Relaxed structures: Fm-3m NaI(100) on Pa-3 ZnSe2(100)

2 cells of NaI(100) on 1 of ZnSe2(100), with [010] along [010]; the film is strained by −1.6% and −1.6% in the plane and +0.9% along its normal. The learned potential PET-MAD placed the film on the substrate, for up to three pairs of terminations. DFT then relaxed up to 6 Å on each side of the interface, with the rest of the substrate held and the rest of the film rigid, and the same atoms of each slab alone.

The interface (12 I, 12 Na, 32 Se and 16 Zn atoms), relaxed in r2SCAN+rVV10:
72
Lattice="6.2798 0 0 0 6.2798 0 0 0 56" pbc="T T F"
Se 5.584 0.822 6.854
Se 3.84 3.956 6.851
Zn 3.36 0.041 7.816
Zn 6.068 3.19 7.822
Se 2.442 2.524 8.141
Se 0.701 5.669 8.143
Se 5.577 2.444 10.131
Se 3.848 5.583 10.132
Zn 3.076 3.109 10.648
Zn 0.075 6.248 10.65
Se 2.453 0.691 11.433
Se 0.694 3.829 11.434
Se 5.596 0.683 13.188
Se 3.823 3.823 13.188
Zn 3.14 0 13.871
Zn 0 3.14 13.871
Se 2.457 2.457 14.554
Se 0.683 5.596 14.554
Se 5.596 2.457 16.328
Se 3.823 5.596 16.328
Zn 0 0 17.011
Zn 3.14 3.14 17.011
Se 2.457 0.683 17.694
Se 0.683 3.823 17.694
Se 5.596 0.683 19.468
Se 3.823 3.823 19.468
Zn 3.14 0 20.151
Zn 0 3.14 20.151
Se 2.457 2.457 20.834
Se 0.683 5.596 20.834
Se 5.596 2.457 22.608
Se 3.823 5.596 22.608
Zn 0 0 23.291
Zn 3.14 3.14 23.291
Se 2.457 0.683 23.974
Se 0.683 3.823 23.974
Se 5.59 0.696 25.734
Se 3.829 3.835 25.734
Zn 6.224 3.122 26.487
Zn 3.197 6.261 26.487
Se 2.433 2.459 27.055
Se 0.707 5.601 27.055
Se 5.572 2.502 28.985
Se 3.849 5.64 28.985
Zn 0.181 0.05 29.394
Zn 2.958 3.19 29.393
Se 2.471 0.799 30.279
Se 0.669 3.939 30.28
I 6.199 0.661 33.001
I 3.213 3.8 33.002
Na 3.094 0.643 33.169
Na 0.037 3.784 33.169
Na 6.254 0.661 36.24
Na 3.151 3.8 36.241
I 3.116 0.661 36.302
I 0.009 3.801 36.301
Na 3.13 0.66 39.5
I 6.27 0.66 39.5
I 3.13 3.8 39.5
Na 6.27 3.8 39.5
I 3.13 0.66 42.72
Na 6.27 0.66 42.72
Na 3.13 3.8 42.72
I 6.27 3.8 42.72
I 6.276 0.663 45.894
I 3.136 3.803 45.894
Na 3.142 0.666 45.964
Na 0.002 3.806 45.964
Na 0 0.666 49.007
Na 3.14 3.806 49.007
I 3.14 0.665 49.198
I 0 3.804 49.198

The strained slab of Fm-3m NaI(100) alone (12 I and 12 Na atoms), relaxed in r2SCAN+rVV10:
24
Lattice="6.2798 0 0 0 6.2798 0 0 0 30.24" pbc="T T F"
I 6.271 0.662 7.034
I 3.131 3.803 7.036
Na 3.126 0.663 7.221
Na 6.262 3.79 7.226
I 3.131 0.663 10.332
Na 6.271 0.664 10.26
Na 3.127 3.805 10.261
I 6.271 3.804 10.335
Na 3.127 0.662 13.509
I 6.267 0.662 13.509
I 3.127 3.802 13.509
Na 6.267 3.802 13.509
I 3.127 0.662 16.728
Na 6.267 0.662 16.728
Na 3.127 3.802 16.728
I 6.267 3.802 16.728
I 6.273 0.665 19.903
I 3.133 3.804 19.903
Na 3.139 0.668 19.973
Na 6.279 3.808 19.973
Na 6.276 0.668 23.016
Na 3.136 3.808 23.016
I 3.136 0.666 23.206
I 6.276 3.806 23.206
